Relaxed structures: P63/mmc Hf2S(0001) on F-43m ZnTe(110)

8 cells of Hf2S(0001) on 3 of ZnTe(110), with [1-100] along [001]; the film is strained by +4.4% and −4.1% in the plane and −0.2% along its normal. The learned potential PET-MAD placed the film on the substrate, for up to three pairs of terminations. DFT then relaxed up to 6 Å on each side of the interface, with the rest of the substrate held and the rest of the film rigid, and the same atoms of each slab alone.

The interface (32 Hf, 16 S, 27 Te and 27 Zn atoms), relaxed in r2SCAN+rVV10:
102
Lattice="0 6.0853 0 -12.909 0 0 0 0 43.2" pbc="T T F"
Te -10.761 4.4 6.787
Te -6.458 4.4 6.787
Te -2.155 4.4 6.787
Zn -8.611 5.62 7.515
Zn -4.308 5.62 7.515
Zn -0.005 5.62 7.515
Zn -10.759 3.059 9.047
Zn -6.456 3.059 9.047
Zn -2.153 3.059 9.047
Te -8.609 1.528 9.152
Te -4.306 1.528 9.152
Te -0.003 1.528 9.152
Te -10.757 4.547 11.256
Te -6.454 4.547 11.256
Te -2.151 4.547 11.256
Zn -8.605 6.075 11.299
Zn -4.302 6.075 11.299
Zn 0.001 6.075 11.299
Te -8.606 1.521 13.422
Te -4.303 1.521 13.422
Te 0 1.521 13.422
Zn -10.758 3.043 13.422
Zn -6.455 3.043 13.422
Zn -2.151 3.043 13.422
Zn -8.606 0 15.573
Zn -4.303 0 15.573
Zn 0 0 15.573
Te -10.758 4.564 15.573
Te -6.455 4.564 15.573
Te -2.151 4.564 15.573
Te -8.606 1.521 17.725
Te -4.303 1.521 17.725
Te 0 1.521 17.725
Zn -10.758 3.043 17.725
Zn -6.455 3.043 17.725
Zn -2.151 3.043 17.725
Zn -12.907 6.049 19.836
Zn -8.6 6.05 19.836
Te -10.754 4.576 19.858
Te -6.445 4.555 19.9
Te -2.154 4.554 19.901
Zn -4.3 6.069 19.858
Te -12.872 1.53 21.935
Te -8.629 1.53 21.935
Te -4.296 1.47 22.021
Zn -6.458 2.996 22.017
Zn -2.134 2.995 22.017
Zn -10.75 3.078 22.004
Te -10.749 4.464 24.35
Zn -4.295 0.444 24.444
Zn -12.613 0.973 24.464
Zn -8.889 0.975 24.465
Te -6.563 3.901 24.527
Te -2.024 3.901 24.526
Hf -10.749 2.288 26.53
Hf -4.294 2.435 26.504
Hf -7.513 2.17 26.643
Hf -1.075 2.171 26.643
Hf -12.492 5.321 26.587
Hf -9.003 5.32 26.587
Hf -5.828 5.627 26.662
Hf -2.759 5.627 26.661
Hf -10.747 0.363 28.878
Hf -12.361 3.397 28.92
Hf -9.135 3.397 28.92
Hf -5.905 3.483 28.904
Hf -2.682 3.483 28.904
Hf -7.533 0.36 29.006
Hf -1.054 0.361 29.006
Hf -4.293 0.51 28.99
S -12.341 1.459 30.691
S -9.155 1.459 30.691
S -5.92 1.503 30.709
S -2.667 1.503 30.709
S -10.748 4.502 30.674
S -7.527 4.49 30.702
S -4.294 4.528 30.682
S -1.061 4.49 30.702
Hf -10.748 0.395 32.446
Hf -7.521 0.395 32.446
Hf -4.294 0.395 32.446
Hf -1.067 0.395 32.446
Hf -12.362 3.437 32.446
Hf -9.135 3.437 32.446
Hf -5.907 3.437 32.446
Hf -2.68 3.437 32.446
Hf -10.748 2.363 34.854
Hf -7.521 2.363 34.854
Hf -4.294 2.363 34.854
Hf -1.067 2.363 34.854
Hf -12.362 5.405 34.854
Hf -9.135 5.405 34.854
Hf -5.907 5.405 34.854
Hf -2.68 5.405 34.854
S -12.366 1.279 36.385
S -9.139 1.279 36.385
S -5.912 1.279 36.385
S -2.684 1.279 36.385
S -10.753 4.321 36.385
S -7.525 4.321 36.385
S -4.298 4.321 36.385
S -1.071 4.321 36.385

The strained slab of P63/mmc Hf2S(0001) alone (32 Hf and 16 S atoms), relaxed in r2SCAN+rVV10:
48
Lattice="0 6.0853 0 -12.909 0 0 0 0 23.04" pbc="T T F"
Hf -10.75 2.241 6.624
Hf -7.524 2.24 6.624
Hf -4.296 2.239 6.623
Hf -1.067 2.239 6.624
Hf -12.366 5.484 6.654
Hf -9.139 5.483 6.654
Hf -5.912 5.491 6.653
Hf -2.683 5.492 6.653
Hf -12.364 3.438 8.923
Hf -9.138 3.438 8.923
Hf -5.91 3.44 8.92
Hf -2.683 3.44 8.92
Hf -10.752 0.388 8.986
Hf -7.525 0.389 8.986
Hf -4.298 0.389 8.987
Hf -1.07 0.389 8.986
S -12.365 1.476 10.725
S -9.137 1.476 10.725
S -5.911 1.476 10.725
S -2.683 1.476 10.725
S -10.751 4.497 10.718
S -7.523 4.497 10.718
S -4.296 4.496 10.717
S -1.07 4.496 10.718
Hf -10.751 0.389 12.474
Hf -7.523 0.389 12.474
Hf -4.296 0.389 12.474
Hf -1.069 0.389 12.474
Hf -12.364 3.432 12.474
Hf -9.137 3.432 12.474
Hf -5.91 3.432 12.474
Hf -2.683 3.432 12.474
Hf -10.751 2.357 14.883
Hf -7.523 2.357 14.883
Hf -4.296 2.357 14.883
Hf -1.069 2.357 14.883
Hf -12.364 5.4 14.883
Hf -9.137 5.4 14.883
Hf -5.91 5.4 14.883
Hf -2.683 5.4 14.883
S -12.369 1.273 16.413
S -9.141 1.273 16.413
S -5.914 1.273 16.413
S -2.687 1.273 16.413
S -10.755 4.316 16.413
S -7.528 4.316 16.413
S -4.301 4.316 16.413
S -1.073 4.316 16.413
